Relaxed structures from a DFT study of the reaction SiH2Cl* → SiH2* + Cl* (decomposition of an adsorbed fragment; the group's Cl moves to a surface Si atom that is two bonds from its site, and its Si atom bonds to a surface Si atom that is two bonds from its site) at the two atoms of one dimer (Si-SiH2Cl and Si-Cl) on otherwise clean Si(001)-2×1, with one C atom just under the site

They can include metastable forms and reference structures, such as a clean host or a free molecule. Learned potentials proposed many of the starting structures, and made any amorphous part.

A slab (CCl2H34Si112), relaxed in r2SCAN+rVV10 with the first 64 atoms held:
149
Lattice="15.3748 0 0 0 15.3748 0 0 0 25" pbc="T T F"
H 1.922 0.789 6
H 5.766 0.789 6
H 9.609 0.789 6
H 13.453 0.789 6
H 1.922 3.055 6
H 5.766 3.055 6
H 9.609 3.055 6
H 13.453 3.055 6
H 1.922 4.633 6
H 5.766 4.633 6
H 9.609 4.633 6
H 13.453 4.633 6
H 1.922 6.899 6
H 5.766 6.899 6
H 9.609 6.899 6
H 13.453 6.899 6
H 1.922 8.476 6
H 5.766 8.476 6
H 9.609 8.476 6
H 13.453 8.476 6
H 1.922 10.742 6
H 5.766 10.742 6
H 9.609 10.742 6
H 13.453 10.742 6
H 1.922 12.32 6
H 5.766 12.32 6
H 9.609 12.32 6
H 13.453 12.32 6
H 1.922 14.586 6
H 5.766 14.586 6
H 9.609 14.586 6
H 13.453 14.586 6
Si 1.922 1.922 6.968
Si 5.766 1.922 6.968
Si 9.609 1.922 6.968
Si 13.453 1.922 6.968
Si 1.922 5.766 6.968
Si 5.766 5.766 6.968
Si 9.609 5.766 6.968
Si 13.453 5.766 6.968
Si 1.922 9.609 6.968
Si 5.766 9.609 6.968
Si 9.609 9.609 6.968
Si 13.453 9.609 6.968
Si 1.922 13.453 6.968
Si 5.766 13.453 6.968
Si 9.609 13.453 6.968
Si 13.453 13.453 6.968
Si 0 1.922 8.327
Si 3.844 1.922 8.327
Si 7.687 1.922 8.327
Si 11.531 1.922 8.327
Si 0 5.766 8.327
Si 3.844 5.766 8.327
Si 7.687 5.766 8.327
Si 11.531 5.766 8.327
Si 0 9.609 8.327
Si 3.844 9.609 8.327
Si 7.687 9.609 8.327
Si 11.531 9.609 8.327
Si 0 13.453 8.327
Si 3.844 13.453 8.327
Si 7.687 13.453 8.327
Si 11.531 13.453 8.327
Si 7.624 -0.001 9.68
Si 11.544 0 9.689
Si 15.301 0.001 9.686
Si 7.682 3.84 9.668
Si 15.371 3.845 9.687
Si 3.911 3.85 9.676
Si 11.577 3.861 9.698
Si 3.877 7.673 9.694
Si 7.631 7.692 9.669
Si 11.541 7.675 9.701
Si 15.329 7.686 9.683
Si 3.893 11.537 9.668
Si 7.682 11.53 9.685
Si 11.583 11.528 9.696
Si 15.353 11.536 9.684
Si 3.847 15.369 9.676
Si 9.577 0 10.948
Si 1.969 3.848 10.947
Si 1.947 11.531 10.937
Si 1.882 15.371 10.94
Si 9.614 3.903 10.973
Si 1.909 7.672 10.951
Si 9.558 7.67 10.962
Si 9.632 11.511 10.981
Si 5.811 3.834 11.108
Si 13.486 3.848 11.128
Si 5.776 7.654 11.144
Si 13.44 7.701 11.132
Si 13.48 11.543 11.147
Si 5.783 11.55 11.098
Si 5.724 15.354 11.117
Si 13.415 0.01 11.157
Si 9.561 1.947 12.232
Si 1.915 1.919 12.262
Si 2.018 5.759 12.3
Si 1.934 9.607 12.258
Si 9.634 9.57 12.304
Si 1.914 13.45 12.269
Si 9.589 13.454 12.285
Si 9.412 5.803 12.373
Si 5.728 1.902 12.488
Si 13.477 5.769 12.515
Si 5.74 9.631 12.464
Si 5.754 13.445 12.539
Si 13.448 1.947 12.561
Si 6.032 5.715 12.551
Si 13.474 9.622 12.55
Si 13.442 13.463 12.57
C 7.786 5.7 13.487
Si 7.743 1.928 13.701
Si 11.408 5.819 13.729
Si 7.72 9.437 13.715
Si 0.112 1.826 13.81
Si 3.737 2.021 13.785
Si 11.376 2.022 13.773
Si 3.929 5.635 13.808
Si 0.147 5.876 13.806
Si 0.134 9.498 13.803
Si 3.761 9.727 13.764
Si 11.444 9.676 13.804
Si 3.734 13.336 13.799
Si 11.399 13.378 13.82
Si 7.771 13.542 13.808
Si 0.104 13.564 13.817
Si 10.456 0.022 14.535
Si 1.027 3.852 14.532
Si 2.976 7.655 14.475
Si 1.005 11.534 14.536
Si 8.646 11.454 14.546
Si 2.863 15.369 14.533
Si 8.169 4.114 14.552
Si 7.762 7.246 14.65
Si 10.575 3.961 14.861
Si 11.352 7.721 15.097
Si 8.238 0.086 15.186
Si 3.261 3.839 15.248
Si 0.765 7.683 15.225
Si 10.866 11.515 15.188
Si 0.637 0.007 15.266
Si 3.235 11.518 15.258
Si 9.379 7.425 16.314
Cl 7.136 4.328 16.352
Cl 12.987 7.689 16.404
H 9.012 8.622 17.118
H 9.538 6.237 17.194

A slab (CCl2H34Si112), relaxed in r2SCAN+rVV10 with the first 64 atoms held:
149
Lattice="15.3748 0 0 0 15.3748 0 0 0 25" pbc="T T F"
H 1.922 0.789 6
H 5.766 0.789 6
H 9.609 0.789 6
H 13.453 0.789 6
H 1.922 3.055 6
H 5.766 3.055 6
H 9.609 3.055 6
H 13.453 3.055 6
H 1.922 4.633 6
H 5.766 4.633 6
H 9.609 4.633 6
H 13.453 4.633 6
H 1.922 6.899 6
H 5.766 6.899 6
H 9.609 6.899 6
H 13.453 6.899 6
H 1.922 8.476 6
H 5.766 8.476 6
H 9.609 8.476 6
H 13.453 8.476 6
H 1.922 10.742 6
H 5.766 10.742 6
H 9.609 10.742 6
H 13.453 10.742 6
H 1.922 12.32 6
H 5.766 12.32 6
H 9.609 12.32 6
H 13.453 12.32 6
H 1.922 14.586 6
H 5.766 14.586 6
H 9.609 14.586 6
H 13.453 14.586 6
Si 1.922 1.922 6.968
Si 5.766 1.922 6.968
Si 9.609 1.922 6.968
Si 13.453 1.922 6.968
Si 1.922 5.766 6.968
Si 5.766 5.766 6.968
Si 9.609 5.766 6.968
Si 13.453 5.766 6.968
Si 1.922 9.609 6.968
Si 5.766 9.609 6.968
Si 9.609 9.609 6.968
Si 13.453 9.609 6.968
Si 1.922 13.453 6.968
Si 5.766 13.453 6.968
Si 9.609 13.453 6.968
Si 13.453 13.453 6.968
Si 0 1.922 8.327
Si 3.844 1.922 8.327
Si 7.687 1.922 8.327
Si 11.531 1.922 8.327
Si 0 5.766 8.327
Si 3.844 5.766 8.327
Si 7.687 5.766 8.327
Si 11.531 5.766 8.327
Si 0 9.609 8.327
Si 3.844 9.609 8.327
Si 7.687 9.609 8.327
Si 11.531 9.609 8.327
Si 0 13.453 8.327
Si 3.844 13.453 8.327
Si 7.687 13.453 8.327
Si 11.531 13.453 8.327
Si 15.294 0.002 9.69
Si 7.674 3.84 9.679
Si 15.366 3.847 9.698
Si 3.932 3.859 9.697
Si 11.561 3.861 9.715
Si 3.882 7.666 9.686
Si 7.638 7.692 9.656
Si 11.573 7.663 9.672
Si 15.345 7.679 9.675
Si 3.879 11.543 9.656
Si 7.655 11.539 9.662
Si 11.604 11.547 9.663
Si 15.353 11.535 9.681
Si 3.861 15.369 9.69
Si 7.639 15.363 9.704
Si 11.512 15.365 9.722
Si 1.882 0.004 10.936
Si 9.597 7.612 10.898
Si 1.921 7.667 10.948
Si 1.942 11.532 10.937
Si 9.638 11.59 10.882
Si 1.977 3.852 10.951
Si 9.589 3.878 10.999
Si 13.474 3.846 11.147
Si 5.777 7.634 11.128
Si 13.46 7.663 11.111
Si 13.475 11.534 11.137
Si 5.756 11.568 11.082
Si 9.559 15.35 11.05
Si 13.403 0.023 11.167
Si 5.835 3.877 11.169
Si 5.742 15.366 11.15
Si 9.687 9.613 12.027
Si 1.909 1.922 12.268
Si 9.557 1.946 12.321
Si 2.029 5.762 12.309
Si 1.941 9.604 12.252
Si 1.9 13.454 12.26
Si 9.44 5.799 12.371
Si 5.698 9.621 12.39
Si 9.525 13.376 12.395
Si 5.745 1.925 12.527
Si 13.454 5.767 12.546
Si 13.514 9.586 12.499
Si 13.407 1.95 12.595
Si 6.103 5.782 12.641
Si 5.739 13.435 12.567
Si 13.46 13.452 12.554
Si 7.816 9.533 13.338
C 7.869 5.836 13.584
Si 11.436 9.529 13.626
Si 0.096 1.835 13.809
Si 3.735 2.026 13.793
Si 7.733 2.034 13.785
Si 11.352 2.124 13.847
Si 3.941 5.659 13.837
Si 11.372 5.689 13.756
Si 0.145 5.876 13.802
Si 0.141 9.486 13.795
Si 3.761 9.709 13.77
Si 3.707 13.337 13.794
Si 0.104 13.567 13.819
Si 7.702 13.382 13.938
Si 11.455 13.449 13.87
Si 2.846 0.002 14.535
Si 1.023 3.856 14.538
Si 8.288 7.568 14.547
Si 2.941 7.654 14.518
Si 0.995 11.528 14.527
Si 10.501 0.075 14.594
Si 10.553 11.435 14.566
Si 8.292 4.244 14.671
Si 10.669 7.647 14.82
Si 8.277 0.053 15.034
Si 8.237 11.173 14.994
Si 3.258 3.846 15.249
Si 10.669 3.974 15.204
Si 3.221 11.513 15.247
Si 0.622 0.016 15.265
Si 0.707 7.68 15.258
H 6.064 9.283 16.156
Si 7.549 9.144 16.254
Cl 7.207 4.544 16.433
Cl 11.169 7.857 16.833
H 7.912 9.026 17.694

A slab (CCl2H34Si112), relaxed in r2SCAN+rVV10 with the first 64 atoms held:
149
Lattice="15.3748 0 0 0 15.3748 0 0 0 25" pbc="T T F"
H 1.922 0.789 6
H 5.766 0.789 6
H 9.609 0.789 6
H 13.453 0.789 6
H 1.922 3.055 6
H 5.766 3.055 6
H 9.609 3.055 6
H 13.453 3.055 6
H 1.922 4.633 6
H 5.766 4.633 6
H 9.609 4.633 6
H 13.453 4.633 6
H 1.922 6.899 6
H 5.766 6.899 6
H 9.609 6.899 6
H 13.453 6.899 6
H 1.922 8.476 6
H 5.766 8.476 6
H 9.609 8.476 6
H 13.453 8.476 6
H 1.922 10.742 6
H 5.766 10.742 6
H 9.609 10.742 6
H 13.453 10.742 6
H 1.922 12.32 6
H 5.766 12.32 6
H 9.609 12.32 6
H 13.453 12.32 6
H 1.922 14.586 6
H 5.766 14.586 6
H 9.609 14.586 6
H 13.453 14.586 6
Si 1.922 1.922 6.968
Si 5.766 1.922 6.968
Si 9.609 1.922 6.968
Si 13.453 1.922 6.968
Si 1.922 5.766 6.968
Si 5.766 5.766 6.968
Si 9.609 5.766 6.968
Si 13.453 5.766 6.968
Si 1.922 9.609 6.968
Si 5.766 9.609 6.968
Si 9.609 9.609 6.968
Si 13.453 9.609 6.968
Si 1.922 13.453 6.968
Si 5.766 13.453 6.968
Si 9.609 13.453 6.968
Si 13.453 13.453 6.968
Si 0 1.922 8.327
Si 3.844 1.922 8.327
Si 7.687 1.922 8.327
Si 11.531 1.922 8.327
Si 0 5.766 8.327
Si 3.844 5.766 8.327
Si 7.687 5.766 8.327
Si 11.531 5.766 8.327
Si 0 9.609 8.327
Si 3.844 9.609 8.327
Si 7.687 9.609 8.327
Si 11.531 9.609 8.327
Si 0 13.453 8.327
Si 3.844 13.453 8.327
Si 7.687 13.453 8.327
Si 11.531 13.453 8.327
Si 7.624 0 9.686
Si 11.531 0.004 9.7
Si 15.3 -0.001 9.685
Si 0.006 3.846 9.687
Si 7.671 3.834 9.658
Si 3.926 3.852 9.683
Si 11.596 3.851 9.684
Si 3.884 7.677 9.694
Si 7.639 7.696 9.661
Si 11.56 7.684 9.685
Si 15.335 7.687 9.68
Si 3.892 11.533 9.678
Si 7.662 11.533 9.684
Si 11.568 11.525 9.702
Si 15.335 11.53 9.694
Si 3.854 15.373 9.685
Si 1.981 3.848 10.947
Si 9.621 3.858 10.917
Si 1.915 7.673 10.947
Si 9.582 7.683 10.926
Si 1.936 11.527 10.937
Si 1.882 15.37 10.938
Si 9.562 0.015 10.976
Si 9.605 11.525 10.975
Si 13.495 3.845 11.126
Si 5.825 3.852 11.132
Si 5.787 7.671 11.139
Si 13.449 7.698 11.125
Si 5.78 11.542 11.127
Si 5.734 15.37 11.137
Si 13.413 0.002 11.154
Si 13.454 11.52 11.169
Si 9.469 5.766 12.237
Si 1.916 1.918 12.262
Si 9.537 1.966 12.268
Si 2.042 5.761 12.294
Si 1.91 9.603 12.259
Si 9.576 9.582 12.279
Si 1.901 13.447 12.266
Si 9.579 13.458 12.3
Si 5.749 1.923 12.525
Si 6.111 5.76 12.543
Si 13.507 5.773 12.506
Si 5.734 9.615 12.509
Si 13.453 1.94 12.553
Si 13.423 9.586 12.583
Si 5.747 13.453 12.553
Si 13.428 13.453 12.572
C 7.907 5.755 13.364
Si 11.416 5.769 13.659
Si 0.113 1.826 13.812
Si 3.738 2.021 13.787
Si 7.743 2.015 13.799
Si 11.383 1.997 13.756
Si 3.96 5.663 13.805
Si 0.169 5.873 13.795
Si 7.714 9.428 13.788
Si 0.107 9.483 13.807
Si 11.348 9.618 13.811
Si 3.728 9.715 13.777
Si 3.717 13.338 13.797
Si 11.392 13.347 13.835
Si 0.092 13.556 13.813
Si 7.763 13.554 13.829
Si 2.844 -0.001 14.532
Si 10.476 0.005 14.547
Si 1.039 3.851 14.535
Si 2.94 7.649 14.513
Si 0.981 11.522 14.535
Si 8.225 4.263 14.628
Si 8.27 7.221 14.638
Si 8.645 11.468 14.576
Si 10.624 3.944 14.873
Si 10.665 7.608 14.872
Si 8.269 0.102 15.19
Si 3.279 3.853 15.232
Si 10.859 11.479 15.21
Si 0.622 0.002 15.265
Si 0.71 7.673 15.257
Si 3.209 11.519 15.256
Si 7.509 5.752 16.337
H 6.019 5.773 16.424
Cl 11.126 3.875 16.887
Cl 11.137 7.619 16.895
H 8.094 5.752 17.699

A slab (CCl2H34Si112), relaxed in r2SCAN+rVV10 with the first 64 atoms held:
149
Lattice="15.3748 0 0 0 15.3748 0 0 0 25" pbc="T T F"
H 1.922 0.789 6
H 5.766 0.789 6
H 9.609 0.789 6
H 13.453 0.789 6
H 1.922 3.055 6
H 5.766 3.055 6
H 9.609 3.055 6
H 13.453 3.055 6
H 1.922 4.633 6
H 5.766 4.633 6
H 9.609 4.633 6
H 13.453 4.633 6
H 1.922 6.899 6
H 5.766 6.899 6
H 9.609 6.899 6
H 13.453 6.899 6
H 1.922 8.476 6
H 5.766 8.476 6
H 9.609 8.476 6
H 13.453 8.476 6
H 1.922 10.742 6
H 5.766 10.742 6
H 9.609 10.742 6
H 13.453 10.742 6
H 1.922 12.32 6
H 5.766 12.32 6
H 9.609 12.32 6
H 13.453 12.32 6
H 1.922 14.586 6
H 5.766 14.586 6
H 9.609 14.586 6
H 13.453 14.586 6
Si 1.922 1.922 6.968
Si 5.766 1.922 6.968
Si 9.609 1.922 6.968
Si 13.453 1.922 6.968
Si 1.922 5.766 6.968
Si 5.766 5.766 6.968
Si 9.609 5.766 6.968
Si 13.453 5.766 6.968
Si 1.922 9.609 6.968
Si 5.766 9.609 6.968
Si 9.609 9.609 6.968
Si 13.453 9.609 6.968
Si 1.922 13.453 6.968
Si 5.766 13.453 6.968
Si 9.609 13.453 6.968
Si 13.453 13.453 6.968
Si 0 1.922 8.327
Si 3.844 1.922 8.327
Si 7.687 1.922 8.327
Si 11.531 1.922 8.327
Si 0 5.766 8.327
Si 3.844 5.766 8.327
Si 7.687 5.766 8.327
Si 11.531 5.766 8.327
Si 0 9.609 8.327
Si 3.844 9.609 8.327
Si 7.687 9.609 8.327
Si 11.531 9.609 8.327
Si 0 13.453 8.327
Si 3.844 13.453 8.327
Si 7.687 13.453 8.327
Si 11.531 13.453 8.327
Si 15.288 0.001 9.692
Si 7.672 3.841 9.678
Si 15.366 3.847 9.694
Si 3.93 3.859 9.697
Si 11.569 3.861 9.712
Si 3.883 7.666 9.69
Si 7.635 7.694 9.656
Si 11.578 7.663 9.672
Si 15.343 7.681 9.679
Si 3.882 11.542 9.66
Si 7.659 11.538 9.666
Si 11.61 11.546 9.664
Si 15.353 11.533 9.686
Si 3.852 15.368 9.691
Si 7.622 15.367 9.695
Si 11.51 15.368 9.718
Si 1.973 3.849 10.949
Si 9.595 7.663 10.885
Si 1.944 11.531 10.94
Si 9.644 11.593 10.88
Si 1.874 15.373 10.94
Si 9.593 3.89 10.992
Si 1.921 7.673 10.95
Si 9.54 15.348 11.021
Si 13.478 3.842 11.146
Si 5.782 7.642 11.134
Si 13.459 7.675 11.122
Si 13.477 11.529 11.147
Si 5.761 11.564 11.088
Si 13.396 0.009 11.171
Si 5.836 3.876 11.169
Si 5.734 15.35 11.15
Si 9.723 9.633 12.058
Si 1.903 1.92 12.265
Si 9.55 1.944 12.293
Si 2.028 5.761 12.299
Si 9.475 5.834 12.343
Si 1.947 9.606 12.261
Si 1.895 13.451 12.27
Si 5.721 9.622 12.407
Si 9.521 13.4 12.357
Si 5.726 1.916 12.514
Si 13.474 5.765 12.539
Si 13.493 9.587 12.53
Si 13.411 1.944 12.592
Si 6.094 5.781 12.642
Si 5.75 13.425 12.581
Si 13.43 13.444 12.569
Si 7.847 9.54 13.349
C 7.87 5.839 13.601
Si 11.389 5.72 13.738
Si 11.421 9.578 13.685
Si 0.097 1.829 13.815
Si 7.709 1.93 13.787
Si 3.722 2.018 13.791
Si 11.342 2.069 13.834
Si 3.929 5.66 13.83
Si 0.157 5.874 13.805
Si 0.139 9.488 13.798
Si 3.772 9.714 13.779
Si 3.71 13.331 13.8
Si 11.383 13.375 13.82
Si 0.088 13.557 13.821
Si 7.734 13.355 13.936
Si 8.529 4.14 14.283
Si 1.027 3.85 14.544
Si 2.943 7.663 14.52
Si 0.995 11.526 14.537
Si 2.843 15.365 14.541
Si 10.473 0.021 14.563
Si 8.318 7.584 14.576
Si 10.703 7.653 14.835
Si 8.323 11.157 14.993
Si 10.716 11.409 14.972
Si 8.265 0.011 15.139
Si 10.69 3.961 15.146
Si 3.264 3.842 15.25
Si 0.619 0.005 15.265
Si 0.713 7.682 15.258
Si 3.223 11.513 15.26
H 6.073 9.277 16.2
Si 7.564 9.189 16.284
Cl 11.21 7.717 16.85
Cl 11.517 11.425 16.887
H 7.935 9.041 17.721
